Relaxed structures: Al3Co on amorphous HfSiO4

The learned potential PET-MAD made the oxide and the electrode by melting and quenching. DFT then relaxed the atoms toward forces of 0.1 eV/Å.

A periodic stack of oxide and electrode (Al60Co20Hf19O76Si19), relaxed in r2SCAN:
194
Lattice="10.5 0 0 0 10.5 0 0 0 26.7359" pbc="T T T"
Si 3.664 3.97 0.043
O 7.23 5.203 0.128
Si 6.445 6.644 0.096
O 3.235 8.241 0.115
Si 6.828 3.631 0.266
Si 2.79 9.797 0.301
O 7.348 7.873 0.566
O 0.013 6.215 0.752
O 6.569 0.085 0.938
Si 3.663 6.85 0.88
Si 10.318 10.206 1.01
O 3.88 0.126 1.143
O 5.234 6.673 1.203
O 1.453 9.937 1.317
O 3.127 3.43 1.471
O 7.33 3.049 1.673
O 10.25 3.499 1.735
O 9.469 9.057 1.704
Si 5.267 0.251 1.962
O 10.192 0.995 2.018
O 2.854 6.816 2.249
Hf 7.552 8.998 2.171
Hf 0.049 5.253 2.472
Hf 8.856 2.555 2.778
O 5.211 1.567 2.859
O 5.449 9.434 2.951
Si 2.98 3.6 3.052
O 7.935 0.394 3.312
Hf 1.175 0.681 3.398
O 1.802 4.661 3.364
O 7.414 7.602 3.54
O 2.615 2.1 3.657
O 9.042 4.494 3.698
O 4.262 3.992 3.956
O 0.492 6.768 3.995
Hf 2.68 6.613 4.187
O 10.396 1.879 4.468
O 4.701 6.831 4.647
O 2.869 8.51 4.638
Hf 4.52 1.812 4.727
O 7.639 2.518 4.696
O 0.79 9.914 4.698
Si 7.523 0.859 4.809
Hf 4.824 8.928 4.987
Si 7.468 7.216 5.086
O 6.028 0.41 5.247
O 3.496 0.207 5.307
O 7.027 5.644 5.396
Si 10.383 6.854 5.506
O 8.963 7.591 5.58
Hf 8.558 4.248 5.665
O 8.668 0.401 5.865
Hf 4.869 5.134 5.919
Si 9.992 1.336 5.989
O 10.148 5.351 6.045
O 2.878 5.559 6.019
O 6.521 8.191 5.999
O 4.728 3.089 6.249
Hf 2.041 9.557 6.34
O 1.068 7.547 6.396
O 9.549 2.759 6.7
O 0.635 0.668 6.935
Al 2.047 6.342 7.45
Al 6.577 7.894 7.884
Al 4.506 2.764 8.09
Al 9.409 3.121 8.505
Al 3.882 8.049 8.521
Al 0.347 0.583 8.812
Al 5.427 5.414 8.754
Al 3.221 0.339 8.898
Al 6.627 1.555 8.869
Al 8.146 5.744 9.01
Al 8.46 9.401 9.055
Al 2.591 4.092 9.292
Co 2.216 6.552 9.646
Al 0.194 5.307 9.685
Al 1.494 8.808 9.705
Al 5.767 9.778 9.728
Co 8.751 1.221 9.817
Co 9.89 7.633 10.074
Al 7.838 3.316 10.496
Al 0.476 2.574 10.56
Al 6.016 7.484 10.664
Co 1.77 0.56 10.862
Co 6.441 5.23 10.981
Al 3.923 5.829 11.038
Co 3.675 8.618 10.974
Al 9.99 10.042 11.147
Al 5.284 3.184 11.337
Co 7.716 9.145 11.407
Al 4.018 0.549 11.457
Co 1.744 4.559 11.468
Al 8.406 6.684 11.574
Al 6.911 0.913 11.737
Al 0.942 6.783 11.796
Co 9.015 1.942 12.203
Al 2.796 2.675 12.279
Al 5.369 9.2 12.613
Al 1.737 9.26 12.571
Al 10.428 3.756 12.804
Al 7.893 4.274 12.805
Co 9.818 8.271 12.84
Al 0.729 1.154 13.011
Co 4.168 4.573 13.059
Al 5.91 6.186 13.184
Al 3.498 7.318 13.208
Co 5.07 1.709 13.371
Al 7.55 8.244 13.691
Al 8.999 10.371 13.662
Al 1.968 5.141 13.864
Al 9.553 6.082 13.954
Al 7.454 1.984 14.234
Co 1.278 7.489 14.192
Al 3.138 0.556 14.266
Al 5.877 3.958 14.512
Co 9.738 1.971 14.636
Co 5.344 7.963 14.779
Co 0.967 10.091 14.896
Al 5.779 10.444 14.928
Al 3.591 3.081 14.981
Co 8.082 4.341 15.192
Al 9.83 8.25 15.42
Al 10.42 4.116 15.478
Al 3.013 8.598 15.528
Al 4.118 5.849 15.611
Al 1.304 1.986 15.718
Al 7.32 6.676 15.889
Co 7.609 9.048 15.905
Co 5.98 2.323 16.216
Al 1.343 6.365 16.224
Al 9.496 0.104 16.296
Co 2.086 4.214 16.57
Al 8.559 2.572 16.742
Al 5.437 8.768 17.015
Al 6.627 4.526 17.1
Al 6.994 0.42 17.213
Al 4.292 0.964 17.212
Al 1.788 10.371 17.203
Al 4.303 3.724 17.46
Al 0.159 3.885 18.009
Al 10.282 1.291 18.464
Al 2.283 2.429 18.473
O 9.619 4.472 19.496
O 9.298 7.086 20.224
O 10.137 1.274 20.315
O 2.223 2.333 20.405
Si 8.775 5.534 20.396
O 7.228 5.252 20.601
Hf 0.316 3.249 20.759
O 7.832 0.432 21.358
O 4.108 3.922 21.362
Si 9.314 0.956 21.698
O 6.257 2.508 21.702
Si 3.017 2.856 21.749
Si 10.026 7.055 21.707
O 9.704 5.385 21.834
Hf 5.957 4.464 21.941
O 1.093 7.316 21.885
O 9.339 2.562 22.207
Si 6.633 1.072 22.265
O 5.421 0.039 22.434
O 1.651 3.686 22.352
O 9.185 7.961 22.728
O 10.044 0.051 22.774
O 3.309 1.785 22.93
O 4.864 5.798 23.074
O 6.658 7.705 23.184
O 2.074 9.701 23.231
O 7.257 4.362 23.488
Hf 2.055 7.666 23.568
O 7.391 1.388 23.742
Hf 3.912 10.496 23.7
O 4.073 8.195 23.797
Si 5.321 7.101 23.866
Si 8.069 8.022 23.911
Hf 8.558 3.169 24.104
Hf 1.351 3.71 24.374
O 1.536 5.852 24.437
O 0.361 1.992 24.478
Hf 0.565 10.466 24.475
O 7.909 9.426 24.699
O 9.985 4.426 24.924
O 0.633 8.239 24.88
O 8.547 6.907 24.976
O 5.202 0.261 25.203
O 5.674 6.861 25.428
Hf 7.034 0.443 25.582
O 2.83 3.311 25.581
Hf 10.339 6.404 25.567
O 2.433 10.465 25.616
O 7.571 2.614 25.911
O 9.957 0.027 26.233
O 5.23 3.557 26.713
O 3.317 5.561 26.69

A periodic stack of oxide and electrode (Al60Co20Hf19O76Si19), relaxed in r2SCAN:
194
Lattice="10.5 0 0 0 10.5 0 0 0 26.7041" pbc="T T T"
Si 9.792 6.864 0
Si 4.837 5.873 0.123
O 8.417 3.877 0.34
O 9.42 8.44 0.269
Hf 6.359 3.463 0.495
O 6.055 6.825 0.515
Si 2.204 7.122 0.51
O 9.734 0.761 0.616
O 6.642 1.404 0.625
O 4.353 0.133 0.724
O 6.558 9.324 0.966
O 2.202 8.637 1.099
O 4.586 4.688 1.23
Si 5.823 0.199 1.381
O 9.52 6.25 1.479
Hf 2.576 0.282 1.561
O 0.753 3.837 1.738
Si 6.134 7.924 1.704
O 2.401 6.224 1.887
Si 9.723 0.802 2.248
Hf 2.673 3.989 2.243
O 2.955 2.036 2.292
Hf 9.416 4.181 2.297
O 4.708 8.04 2.429
O 7.037 4.109 2.471
O 7.327 7.545 2.675
O 8.883 10.005 2.672
O 0.779 0.435 2.773
O 9.225 2.229 2.763
Hf 9.165 8.067 2.751
O 5.801 0.413 2.971
Hf 2.848 7.728 3.208
O 3.105 9.797 3.467
O 0.812 7.968 3.61
O 4.663 3.565 3.723
Si 6.09 4.392 3.766
O 9.605 5.207 4.015
O 5.792 5.954 4.045
O 2.098 4.303 4.112
Hf 5.102 10.152 4.616
Hf 1.693 0.359 4.662
O 9.09 8.248 4.721
O 3.541 6.984 4.868
O 0.997 2.078 5.092
Si 0.134 8.144 5.142
O 6.606 3.739 5.189
Si 5.134 6.857 5.249
O 3.591 0.888 5.302
O 5.638 8.403 5.257
Si 1.563 3.551 5.427
Hf 4.69 2.616 5.554
Si 9.89 5.448 5.605
O 0.859 9.458 5.747
O 6.098 0.956 5.807
O 0.295 6.775 5.958
O 0.362 4.288 6.187
O 2.869 3.34 6.44
O 8.487 5.466 6.382
O 5.507 6.1 6.63
Hf 6.833 4.703 7.064
Al 7.28 1.016 7.218
O 5.396 3.154 7.283
Al 2.593 3.06 8.328
Al 8.944 10.122 8.626
Al 1.351 0.693 8.867
Al 5.203 2.5 8.945
Al 8.219 2.711 9.06
Al 2.623 5.765 9.145
Al 1.899 8.332 9.413
Al 0.317 3.591 9.527
Al 8.598 5.425 9.518
Al 3.862 0.008 9.59
Al 6.562 0.441 9.721
Co 0.077 9.707 10.119
Co 3.965 4.02 10.174
Al 5.056 6.181 10.444
Al 9.386 7.789 10.408
Al 6.512 4.092 10.511
Al 6.569 8.265 10.516
Al 0.574 5.797 10.834
Al 2.362 2.318 10.941
Al 9.915 1.371 10.989
Co 8.183 9.888 11.113
Co 8.912 3.77 11.174
Co 7.343 6.162 11.476
Al 1.885 10.249 11.458
Co 7.422 1.861 11.572
Al 3.834 8.433 11.605
Al 5.037 2.377 11.798
Al 2.961 5.801 11.902
Co 1.336 7.86 11.857
Co 0.611 3.62 12.079
Al 5.763 10.345 12.16
Co 4.926 4.664 12.46
Al 10.222 9.709 12.59
Al 8.043 8.145 12.718
Al 9.495 5.393 12.834
Co 1.205 1.538 13.044
Al 7.151 4.188 13.002
Al 2.84 3.512 13.227
Al 3.446 0.728 13.325
Al 9.322 2.503 13.299
Al 5.553 6.816 13.259
Al 7.99 0.235 13.399
Co 1.326 5.557 13.5
Co 4.669 9.112 13.904
Al 0.126 7.484 14.015
Al 2.847 7.523 14.014
Co 1.646 9.61 14.01
Co 7.965 6.448 14.205
Co 7.239 2.224 14.43
Al 5.024 3.174 14.521
Co 3.816 5.337 14.716
Al 0.806 3.477 14.774
Al 5.575 0.573 14.915
Co 9.093 9.008 14.905
Al 0.125 0.657 15.009
Al 6.766 8.393 15.032
Al 8.546 4.36 15.2
Co 2.882 1.918 15.362
Al 6.202 5.46 15.514
Al 3.089 10.03 15.797
Al 8.102 0.524 15.945
Al 1.657 6.027 15.932
Co 9.454 2.493 16.153
Al 9.025 6.796 16.318
Al 0.613 8.89 16.485
Al 3.293 3.943 16.63
Al 6.892 2.779 16.693
Al 4.215 6.446 16.863
Al 5.333 9.165 17.04
Al 1.206 2.15 17.083
Al 4.485 1.559 17.199
Al 10.404 4.584 17.295
Co 7.932 4.788 17.48
Al 8.234 9.015 17.534
Al 6.777 6.828 17.899
Al 2.781 8.319 17.877
Al 9.75 0.614 18.059
Al 5.584 4.417 18.242
Al 8.856 2.96 18.659
O 4.092 1.271 18.904
O 3.117 8.291 19.635
O 5.142 3.624 19.944
Si 4.043 2.369 20.023
O 2.587 2.817 20.513
Si 3.219 7.413 20.927
O 7.894 2.932 21.239
O 1.925 6.482 21.21
O 4.556 6.49 21.216
O 4.76 1.705 21.409
Hf 6.128 3.382 21.788
O 10.48 2.2 22.171
Hf 1.81 2.511 22.291
O 3.348 8.495 22.251
Hf 4.403 10.463 22.391
O 6.715 5.446 22.454
O 6.064 9.447 22.48
Si 1.335 5.877 22.604
Si 5.158 5.929 22.617
O 10.237 5.96 22.623
O 8.467 10.479 22.587
O 2.395 0.541 22.697
Hf 8.672 1.934 22.784
O 1.865 4.402 22.95
O 4.562 4.42 22.969
O 8.058 7.849 23.248
Si 7.497 9.349 23.233
O 6.538 2.154 23.325
Hf 8.554 5.95 23.563
O 2.026 6.792 23.772
O 4.713 6.944 23.805
Si 3.294 7.763 23.787
O 8.605 3.877 24.052
O 4.522 0.552 24.212
O 2.163 2.384 24.477
Hf 2.247 0.208 24.703
O 3.108 8.931 24.829
O 7.346 9.84 24.838
O 0.383 10.106 24.787
Hf 3.847 3.82 24.884
O 8.581 1.514 24.963
Hf 6.331 1.284 25.107
O 8.997 6.273 25.442
Si 8.662 3.136 25.559
O 5.462 4.948 25.632
O 10.376 3.08 25.714
Hf 9.257 10.125 25.838
O 4.869 2.524 25.885
Si 1.387 2.739 25.979
O 3.514 6.676 26.33
O 2.439 3.889 26.428
O 0.889 6.758 26.381
O 1.806 1.216 26.554

A periodic stack of oxide and electrode (Al60Co20Hf19O76Si19), relaxed in r2SCAN:
194
Lattice="10.5 0 0 0 10.5 0 0 0 27.6409" pbc="T T T"
O 9.02 3.476 0.046
O 3.619 9.877 0.103
O 1.619 3.092 0.416
Si 8.667 8.774 0.384
O 5.306 7.619 0.555
O 8.315 10.372 0.615
Hf 7.284 4.131 0.657
O 1.136 0.229 0.992
O 4.039 1.673 1.131
Hf 10.379 4.337 1.127
O 2.41 7.771 1.247
O 6.899 2.121 1.61
Si 7.371 0.536 1.729
O 8.518 7.928 1.746
Hf 4.523 8.897 1.828
Hf 1.897 1.755 1.877
O 5.498 4.41 1.933
O 8.57 5.046 1.967
O 5.973 10.274 2.02
O 0.464 6.083 2.384
O 0.164 2.749 2.488
Si 1.789 7.05 2.59
Hf 5.074 2.564 2.721
O 8.334 0.447 3.096
O 3.07 3.004 3.133
O 3.214 9.832 3.063
O 3.05 6.264 3.248
Hf 8.94 6.653 3.201
O 5.276 7.856 3.377
O 1.114 8.338 3.427
Hf 5.044 5.756 3.538
O 1.343 0.774 3.855
O 7.079 6.268 3.886
Si 1.921 9.672 4.01
Hf 9.894 1.971 4.227
O 8.449 8.431 4.339
O 4.648 1.483 4.378
O 5.712 3.861 4.379
O 8.218 2.94 4.467
Si 8.344 10.037 4.488
Hf 2.703 2.476 5.078
O 9.587 5.816 5.103
Hf 6.439 7.924 5.076
O 6.838 10.061 5.123
O 9.49 0.303 5.282
O 0.656 2.947 5.41
Si 6.95 3.407 5.376
O 5.007 6.376 5.494
O 2.108 9.333 5.565
O 2.819 4.199 5.943
Hf 5.313 0.648 6.072
O 4.93 8.925 6.232
O 6.467 2.186 6.312
O 7.459 4.588 6.327
O 3.238 1.078 6.43
Si 8.557 5.764 6.368
Hf 0.97 4.737 6.531
O 7.62 7.095 6.664
Hf 3.665 7.155 6.779
O 1.763 6.505 7.078
Al 2.409 10.116 7.112
O 9.612 5.415 7.574
Al 5.031 9.088 8.107
Al 7.023 7.396 8.469
Al 1.771 7.032 8.867
Co 4.479 7.063 9.096
Co 2.917 9.234 9.087
Al 5.048 0.845 9.235
Al 1.375 3.694 9.227
Al 9.673 6.135 9.285
Al 0.502 9.677 9.264
Al 7.302 9.914 9.262
Co 9.031 8.378 9.493
Al 2.399 1.044 9.689
Al 5.967 5.411 9.956
Al 3.425 5.165 10.382
Al 8.059 1.952 10.563
Al 4.926 9.075 10.713
Al 5.183 2.89 10.871
Al 9.6 4.038 10.893
Co 1.025 5.577 10.864
Al 7.683 7.193 11.045
Co 2.664 2.966 11.118
Al 2.819 7.679 11.061
Al 0.171 7.886 11.108
Al 0.368 1.518 11.237
Co 6.31 0.46 11.28
Co 7.328 4.041 11.3
Al 8.859 9.977 11.268
Co 1.87 9.895 11.419
Co 5.116 7.05 11.879
Al 3.75 0.818 12.013
Al 5.652 4.84 12.735
Al 1.048 3.861 12.782
Al 9.989 5.924 12.865
Al 6.945 1.947 13.011
Al 6.446 8.937 12.955
Al 3.171 6.044 13.074
Co 1.703 1.661 13.229
Co 7.458 6.384 13.181
Co 1.26 7.704 13.168
Al 3.563 8.809 13.234
Al 3.65 3.149 13.317
Al 0.447 10.109 13.29
Al 8.169 4.113 13.513
Al 9.071 8.195 13.471
Co 8.27 10.43 13.473
Co 5.294 0.448 13.859
Al 9.716 1.831 14.309
Al 5.529 6.884 14.445
Al 3.199 0.809 14.841
Co 10.075 4.304 14.808
Al 1.186 6.008 14.904
Al 5.553 2.65 15.189
Al 1.599 3.031 15.241
Co 3.254 7.213 15.236
Al 8.429 6.066 15.333
Co 7.464 8.277 15.263
Al 1.517 8.816 15.406
Al 7.047 0.279 15.544
Al 4.84 9.169 15.514
Al 9.421 9.82 15.541
Al 3.783 4.862 15.606
Co 0.952 0.644 15.658
Al 8.364 3.317 16.241
Co 4.872 0.813 16.61
Co 8.946 1.123 16.971
Al 10.33 5.1 17.09
Al 6.205 4.692 17.258
Al 4.485 7.091 17.324
Al 2.693 0.598 17.427
Al 1.913 6.852 17.393
Al 7.09 7.313 17.448
Al 9.757 7.649 17.384
Al 0.233 2.434 17.488
Al 6.813 1.707 17.746
Al 4.386 2.832 17.671
Al 2.203 4.191 17.808
Al 0.284 10.232 17.87
Al 5.513 9.552 17.997
Al 8.12 9.688 17.99
O 0.247 4.737 20.609
O 8.542 6.628 20.936
O 8.246 3.997 21.009
O 7.284 9.492 21.034
O 2.74 3.362 21.095
Si 9.294 5.208 21.235
O 5.135 0.674 21.614
Si 1.498 4.299 21.591
O 5.754 3.507 21.724
O 7.598 1.58 21.771
Si 6.693 0.236 21.887
Si 7.32 3.157 22.019
Hf 4.234 2.413 22.124
O 2.067 5.706 22.176
Hf 7.642 7.896 22.181
O 0.854 3.436 22.833
O 9.595 5.29 22.81
O 5.958 7.178 22.93
O 1.903 8.249 22.959
Si 2.047 6.711 23.43
O 6.939 10.08 23.409
O 2.137 1.272 23.481
O 7.645 3.515 23.582
O 8.945 7.666 23.658
O 3.326 3.482 23.797
Si 1.809 2.803 23.947
O 5.295 1.931 23.992
Hf 2.347 9.843 24.007
Si 9.629 6.251 24.083
O 3.539 6.56 24.14
Si 5.159 6.648 24.229
O 0.744 6.386 24.423
O 4.219 9.66 24.379
O 5.771 5.097 24.491
Hf 5.722 0.218 24.851
Si 7.312 4.431 24.869
O 8.549 5.468 25.102
O 1.282 3.127 25.43
Hf 4.627 3.37 25.407
O 5.601 7.433 25.567
O 1.62 9.537 25.701
O 6.671 3.484 26.079
O 3.811 1.678 26.173
O 3.345 4.42 26.464
Si 1.795 4.029 26.711
O 5.854 0.445 26.861
O 7.58 8.282 26.921
Si 6.329 7.254 27.026
O 0.795 5.198 27.177
O 6.856 5.761 27.292
Si 4.354 0.781 27.414
O 10.16 8.576 27.491
Hf 1.519 9.143 27.622
